Relaxed structures: amorphous Hf52Si48 oxynitride with 50% N

A learned potential made each cell by melting and quenching, and DFT then relaxed it at 0 K.

A cell of the glass, with its volume free (Hf21N32O32Si19), relaxed in r2SCAN+rVV10:
104
Lattice="10.8495 0 0 0 10.8495 0 0 0 10.8495" pbc="T T T"
O 8.245 3.234 0.127
Hf 3.673 2.274 0.213
Hf 2.495 6.478 0.254
N 3.002 8.663 0.617
O 7.363 0.286 0.778
N 0.367 7.348 0.754
O 5.897 8.988 0.845
Si 8.992 0.364 0.921
Si 5.821 10.638 0.905
Si 4.539 8.144 1.074
Hf 0.774 1.739 1.175
Hf 10.458 5.307 1.24
O 5.342 2.595 1.316
Hf 1.142 9.294 1.331
Hf 6.817 3.836 1.37
N 8.292 5.81 1.382
N 9.788 9.842 1.474
O 2.463 2.728 1.736
O 1.751 5.411 1.716
Hf 9.296 7.88 1.781
N 9.467 1.314 2.231
O 5.011 0.053 2.277
N 0.053 3.524 2.31
O 4.36 7.475 2.529
N 1.322 0.26 2.685
Si 9.625 2.765 3.079
N 9.985 6.283 3.122
Hf 1.965 4.122 3.179
O 7.869 8.155 3.234
N 8.103 3.545 3.287
N 0.349 8.601 3.274
Hf 10.297 10.655 3.516
Hf 8.085 5.636 3.647
O 3.865 4.023 3.751
O 6.095 5.858 3.782
O 7.234 10.809 3.809
Si 0.282 7.093 4.066
Si 2.24 0.146 4.189
Hf 5.032 0.065 4.221
Si 7.602 9.308 4.347
O 3.319 9.73 4.34
Hf 4.942 7.22 4.383
N 3.318 1.414 4.453
N 1.368 5.831 4.533
N 9.947 1.891 4.61
Hf 7.794 1.863 4.807
Si 4.229 2.813 4.774
N 5.735 1.991 4.855
O 6.066 8.885 4.91
O 1.181 3.335 5.096
O 9.041 9.615 5.094
N 0.9 0.18 5.339
O 8.194 6.293 5.561
O 10.496 7.491 5.586
Si 0.451 1.87 5.681
Si 0.992 4.856 5.87
O 3.989 6.444 6.012
N 7.815 3.211 6.334
N 4.378 3.578 6.312
O 7.472 0.588 6.413
Si 9.429 6.635 6.524
Hf 10.681 9.542 6.549
N 10.243 5.022 6.812
Si 3.83 5 6.918
Hf 5.962 2.45 6.993
N 2.101 5.001 7.148
O 0.609 2.281 7.246
Si 8.78 4.047 7.367
Hf 2.525 7.211 7.648
O 5.201 0.695 7.723
N 0.996 8.359 7.686
N 9.807 0.016 7.802
N 9.184 7.719 7.81
Si 8.126 0.236 7.853
O 2.024 0.017 8.097
O 7.888 5.061 8.234
N 4.587 5.559 8.414
O 7.408 9.744 8.499
O 9.503 3.101 8.591
N 3.969 8.344 8.596
Hf 0.61 4.464 8.806
Si 7.961 8.292 8.818
Hf 0.574 1.018 8.932
N 7.397 1.472 8.924
O 6.634 7.323 9.048
Si 4.99 7.125 9.105
Si 5.642 1.192 9.205
N 4.96 2.783 9.2
N 1.648 6.325 9.329
Hf 10.828 7.677 9.473
Hf 2.941 10.006 9.61
Si 4.892 4.406 9.715
Si 8.689 2.257 9.775
O 1.015 2.942 9.98
N 10.093 5.447 9.994
Hf 7.989 5.803 10.133
O 0.801 9.488 10.093
O 8.685 7.971 10.301
N 4.87 0.324 10.434
N 9.795 1.141 10.46
O 3.506 4.41 10.647
N 6.202 4.909 10.632
N 2.098 0.756 10.756
O 4.642 6.924 10.766

A cell of the glass, with its volume free (Hf21N32O32Si19), relaxed in r2SCAN+rVV10:
104
Lattice="10.7248 0 0 0 10.7248 0 0 0 10.7248" pbc="T T T"
Si 1.595 4.751 0.128
Si 5.151 7.36 0.053
N 6.521 10.658 0.348
N 0.9 6.229 0.508
Hf 2.097 7.899 0.534
O 7.973 5.474 0.649
Hf 9.766 7.388 0.705
Si 4.889 10.332 0.689
O 10.453 0.92 0.785
N 0.794 3.423 0.851
Si 8.118 3.824 0.911
O 3.126 4.638 0.964
O 5.448 6.076 1.047
Si 7.825 9.743 0.97
N 4.516 8.68 1.052
N 6.669 3.007 1.175
O 7.66 8.171 1.547
Hf 3 2.386 1.602
N 0.557 8.749 1.785
O 4.335 0.607 1.879
O 9.008 3.66 2.24
O 8.532 10.604 2.216
O 2.915 7.159 2.427
O 1.739 1.119 2.506
Hf 7.315 6.394 2.507
Hf 10.719 4.596 2.584
Hf 0.147 0.024 2.685
Si 6.064 3.168 2.698
N 9.706 6.476 2.688
Si 4.193 8.169 2.657
Hf 3.965 5.207 2.829
N 4.362 3.103 2.922
O 6.329 4.733 3.194
N 5.443 7.299 3.338
N 2.049 4.782 3.471
Si 7.813 0.455 3.621
O 3.783 9.393 3.624
N 6.754 1.947 3.72
Hf 0.562 7.681 3.704
N 6.558 9.989 3.813
Hf 4.891 0.558 3.885
N 9.361 0.902 4.279
N 10.684 3.467 4.314
Si 6.235 8.411 4.387
N 0.749 9.682 4.425
O 7.616 7.439 4.457
Si 1.499 3.956 4.898
O 2.156 7.474 5.041
Si 9.718 2.372 5.114
N 3.535 0.557 5.324
Si 6.703 2.575 5.416
Hf 2.662 9.532 5.444
O 10.094 7.225 5.46
O 8.27 2.979 5.746
Si 8.608 7.823 5.739
O 8.661 9.435 5.652
N 5.506 3.673 5.817
O 5.45 8.425 5.787
N 2.376 3.002 5.93
O 1.026 5.235 5.918
N 6.175 1.085 6.027
O 3.634 5.779 6.093
Hf 10.293 10.48 6.101
Si 2.119 6.38 6.283
N 10.427 1.836 6.589
Hf 4.08 2.017 6.646
Si 4.821 4.853 6.801
O 1.274 9.7 7.013
N 8.119 7.27 7.228
O 3.429 8.697 7.514
Si 6.494 0.57 7.582
Hf 10.063 6.116 7.633
N 1.375 7.008 7.674
Hf 5.328 7.983 7.708
Hf 1.451 2.897 7.792
O 8.368 4.683 7.753
N 5.571 5.957 7.832
O 4.022 3.885 7.896
O 6.641 9.696 7.858
Hf 9.191 2.835 8.075
Si 1.857 8.566 8.106
O 9.674 9.953 8.069
N 2.707 1.396 8.182
O 10.677 4.286 8.198
O 7.756 1.351 8.357
N 5.299 1.277 8.512
Hf 8.238 8.667 8.805
Hf 7.313 5.737 9.028
N 0.093 1.795 9.177
Si 3.84 1.227 9.357
O 2.197 4.352 9.403
N 9.303 6.861 9.431
O 6.275 4.02 9.515
N 6.367 7.731 9.651
N 1.448 9.038 9.669
Hf 10.692 10.475 9.74
Hf 4.28 4.517 9.79
Hf 6.559 2.03 10.097
O 3.736 6.828 10.064
O 3.826 10.541 10.193
N 8.815 2.983 10.331
N 4.136 2.466 10.52
N 9.096 9.39 10.615
Si 10.416 2.38 10.719

A cell of the glass, with its volume free (Hf21N32O32Si19), relaxed in r2SCAN+rVV10:
104
Lattice="10.7873 0 0 0 10.7873 0 0 0 10.7873" pbc="T T T"
Si 6.246 8.416 0.178
N 2.395 1.374 0.297
Si 8.964 1.916 0.328
Si 1.011 0.467 0.503
O 10.523 1.463 0.497
N 0.356 6.263 0.492
Hf 7.479 5 0.628
Hf 4.234 0.343 0.743
O 8.297 0.574 1.046
N 5.916 9.829 0.965
N 8.851 3.434 1.078
O 6.634 7.143 1.25
Hf 2.157 5.314 1.315
N 2.752 7.552 1.272
O 3.336 3.437 1.501
N 9.416 7.994 1.451
N 0.904 9.872 1.483
N 6.024 3.932 1.554
Si 10.177 6.479 1.911
Si 7.028 10.706 1.86
O 6.143 1.237 2.347
N 8.763 5.604 2.436
O 3.602 10.595 2.632
Si 8.991 3.863 2.749
Hf 2.456 8.956 2.713
Si 6.177 2.844 2.794
Hf 9.99 9.645 2.815
O 0.602 6.341 3.016
Hf 7.623 7.602 3.011
Si 3.299 3.471 3.135
N 7.699 9.789 3.12
N 2.838 5.065 3.321
O 10.376 3.421 3.421
O 4.764 2.831 3.684
N 7.651 3.097 3.665
O 9.788 0.624 3.827
N 2.329 2.278 3.774
O 0.795 9.282 3.93
Si 1.776 6.008 4.229
O 9.323 8.037 4.17
O 2.438 7.532 4.342
Hf 0.486 1.923 4.448
Hf 7.912 0.621 4.846
Hf 3.648 1.03 4.801
N 6.605 7.426 4.754
O 5.883 0.43 5.091
O 3.803 9.658 5.198
O 1.735 0.383 5.319
Si 7.655 3.599 5.367
N 8.413 5.125 5.538
N 1.132 5.285 5.605
Hf 5.773 9.2 5.569
Hf 1.797 9.109 5.75
O 6.114 3.723 5.837
Si 9.216 8.419 5.773
Si 7.315 6.404 5.968
N 8.357 2.207 6.12
N 8.284 9.821 6.068
O 0.318 2.732 6.235
O 10.78 8.161 6.27
N 3.58 2.437 6.499
Hf 10.206 5.789 6.632
N 8.503 7.334 6.933
Hf 1.96 3.673 7.023
O 2.824 7.762 6.985
N 6.135 6.035 7.104
O 5.564 8.799 7.429
Hf 5.23 4.333 7.497
O 3.359 5.279 7.509
O 1.859 10.03 7.643
Hf 9.556 2.306 7.721
O 10.084 0.197 7.856
Si 4.18 1.836 7.977
O 9.589 4.285 7.996
Si 2.354 6.531 7.983
O 5.838 2.283 8.083
O 4.178 0.279 8.21
N 0.901 5.655 8.22
Hf 8.568 9.5 8.279
Si 0.867 0.307 8.361
Hf 3.834 9.117 8.496
N 1.047 2.025 8.559
O 7.139 0.033 8.668
Hf 6.776 6.647 8.876
N 3.493 2.984 9.089
Si 6.767 1.487 9.252
N 2.51 7.542 9.373
N 10.113 8.474 9.435
N 8.344 2.14 9.532
N 6.152 4.816 9.582
Hf 10.524 4.992 9.76
Si 2.032 2.54 9.911
N 5.089 7.737 9.918
N 7.59 8.48 9.917
O 0.886 10.432 9.853
N 8.656 6.089 10.022
O 3.449 9.747 10.432
O 5.629 1.599 10.473
Si 9.023 7.724 10.485
O 1.24 3.837 10.59
Si 3.641 7.13 10.63
Hf 1.018 8.386 10.591
Hf 4.722 3.809 10.746
N 3.632 5.479 10.748

A cell of the glass, with its volume free (Hf21N32O32Si19), relaxed in r2SCAN+rVV10:
104
Lattice="10.9141 0 0 0 10.9141 0 0 0 10.9141" pbc="T T T"
N 9.368 0.777 0.036
Si 8.319 6.08 0.053
N 4.233 5.706 0.182
N 0.56 2.477 0.377
O 1.212 6.97 0.44
O 4.868 8.639 0.426
Hf 10.17 9.947 0.6
O 9.666 6.087 0.946
O 8.241 9.278 0.905
O 3.919 0.494 0.965
Si 5.329 1.34 0.99
N 7.028 6.639 1.03
Si 10.098 1.876 1.061
Hf 3.898 4.018 1.37
N 6.72 0.559 1.468
Hf 1.991 1.218 1.567
Si 0.144 6.541 1.583
Hf 5.105 6.873 1.684
O 5.332 2.662 1.971
O 9.149 2.768 2.001
O 10.834 0.665 2.069
O 10.689 8.059 2.227
N 2.334 3.129 2.259
O 0.617 5.437 2.608
Hf 7.357 2.313 2.837
N 4.687 5.2 2.933
Hf 7.115 9.92 2.902
O 2.136 10.846 3.112
N 5.95 7.926 3.296
N 8.322 0.54 3.606
O 7.712 4.514 3.626
Hf 7.517 6.641 3.61
Si 10.173 8.261 3.804
Hf 1.34 4.086 3.883
N 8.508 8.558 4.007
Hf 10.21 0.664 4.106
O 2.415 8.361 4.139
Si 1.75 9.845 4.31
Si 4.005 4.817 4.436
N 0.014 9.644 4.389
N 5.81 10.317 4.45
O 0.344 2.317 4.521
O 3.235 3.29 4.578
O 10.337 6.829 4.57
N 6.512 2.328 4.687
N 2.604 5.709 4.663
Si 5.929 0.86 5.29
Hf 5.498 8.406 5.317
Si 2.57 7.221 5.359
Hf 7.057 4.15 5.495
N 6.879 6.423 5.502
O 2.107 10.546 5.706
O 4.379 1.285 5.773
N 4.871 4.303 5.9
O 0.388 4.391 5.882
Hf 8.677 9.541 5.983
Si 3.843 2.823 6.104
N 9.723 0.632 6.327
O 8.574 2.997 6.437
Hf 10.716 6.26 6.448
N 3.855 7.782 6.395
Hf 0.267 2.378 6.646
N 6.994 0.465 6.67
O 2.327 2.436 6.722
N 1.444 7.399 6.657
N 6.899 8.769 6.825
Si 8.359 1.433 6.962
N 9.425 8.07 7.168
Hf 2.959 0.378 7.281
O 4.706 10.122 7.287
O 9.099 5.518 7.431
Hf 7.413 6.792 7.534
Si 5.155 4.354 7.628
N 6.781 4.693 7.75
Si 2.656 8.076 7.666
Si 6.259 10.114 7.666
N 4.585 2.767 7.866
O 10.582 3.379 8.325
N 1.083 1.053 8.387
O 4.139 5.337 8.353
N 2.246 9.605 8.388
Hf 8.585 3.911 8.528
O 8.196 1.825 8.584
Si 9.834 8.011 8.838
O 0.155 6.888 8.917
O 5.767 7.178 9.135
O 3.846 0.574 9.25
Si 0.907 10.441 9.181
N 2.921 7.381 9.296
N 6.743 10.082 9.286
Si 4.43 2.115 9.418
N 10.401 9.469 9.5
Hf 1.28 2.946 9.582
Si 4.344 6.386 9.566
N 8.451 7.289 9.648
O 1.598 4.92 9.663
Si 1.489 6.491 9.817
Hf 7.481 0.767 10.277
O 8.272 4.583 10.339
Hf 3.368 9.823 10.347
N 5.793 2.003 10.376
O 3.262 2.816 10.378
Hf 6.836 8.43 10.538
N 1.503 10.441 10.891

A cell of the glass, with its volume free (Hf21N32O32Si19), relaxed in r2SCAN+rVV10:
104
Lattice="10.7744 0 0 0 10.7744 0 0 0 10.7744" pbc="T T T"
O 9.02 3.963 0.053
N 0.736 2.914 0.223
Hf 1.453 0.833 0.289
Hf 3.45 8.843 0.257
N 5.506 1.317 0.466
O 8.484 1.465 0.508
N 7.286 5.974 0.699
O 4.441 5.879 0.783
Si 7.427 7.717 0.814
Si 2.087 3.829 0.899
O 0.349 7.751 1.014
O 3.164 0.077 1.167
Si 10.23 9.139 1.171
Si 4.195 1.342 1.529
O 3.229 2.698 1.452
Hf 9.789 2.766 1.518
Si 5.808 6.069 1.61
N 8.609 8.61 1.714
O 6.049 7.726 1.751
Hf 7.059 1.074 1.991
N 3.019 7.975 2.076
O 0.799 1.568 2.248
N 1.647 4.901 2.18
Hf 1.297 6.99 2.56
O 0.069 9.788 2.555
O 7.364 2.93 2.743
O 5.799 5.084 2.849
O 5.073 1.592 2.894
N 9.067 1.162 3.05
O 6.85 10.267 3.19
N 9.974 4.08 3.366
O 9.632 6.917 3.398
Si 8.626 8.27 3.518
O 2.782 0.541 3.619
Si 1.464 1.45 3.747
Si 1.017 4.258 3.662
Si 3.555 8.212 3.677
Si 10.014 10.683 3.691
Hf 5.476 3.396 3.807
O 4.341 6.91 4.198
N 4.52 9.493 4.232
O 1.96 8.168 4.32
Hf 8.631 2.621 4.446
N 1.793 2.962 4.398
Si 9.824 5.586 4.364
N 7.2 7.946 4.466
Si 6.226 9.468 4.471
N 9.415 9.371 4.62
N 0.776 5.665 4.679
N 0.394 0.58 4.769
Si 3.711 0.085 4.907
N 4.193 4.44 5.047
O 6.783 2.935 5.232
N 4.482 1.467 5.522
Si 4.542 6.021 5.554
N 8.817 5.792 5.731
Hf 1.022 9.327 5.767
O 8.659 1.137 5.913
O 10.021 3.275 5.911
Si 7.442 6.935 5.893
Hf 3.217 3.024 6.036
N 6.485 10.266 5.964
N 2.645 10.321 6.12
N 6.108 5.985 6.236
Hf 8.428 9.924 6.594
Hf 6.261 1.44 6.7
Hf 10.624 1.433 6.683
Hf 1.475 5.962 6.688
N 3.45 6.609 6.719
O 1.737 1.856 7.248
N 7.772 7.995 7.299
O 2.379 4.303 7.375
Hf 9.266 4.443 7.381
N 10.5 10.204 7.359
N 1.457 8.006 7.454
O 4.884 3.111 7.587
O 7.677 3.117 7.582
Hf 6.121 4.651 7.878
Si 3.162 7.74 7.937
O 4.202 9.024 7.914
Hf 3.087 0.206 8.067
O 0.199 5.109 8.095
N 7.668 0.264 8.367
N 5.035 0.716 8.398
O 10.091 2.494 8.495
Hf 6.022 9.677 8.711
N 7.989 5.598 8.79
Si 8.271 7.293 8.772
Hf 1.392 3.321 8.936
O 4.931 5.613 9.029
Hf 0.311 9.075 8.965
O 9.786 7.641 9.18
Hf 8.209 1.981 9.346
N 2.681 1.712 9.553
N 3.057 7.306 9.63
O 2.204 9.892 9.621
Hf 4.734 2.372 9.678
N 6.592 3.517 9.851
O 7.415 8.166 9.959
Si 3.731 5.81 10.086
N 2.717 4.456 10.209
Si 7.677 4.758 10.35
O 5.214 9.368 10.477
N 10.633 10.229 10.711
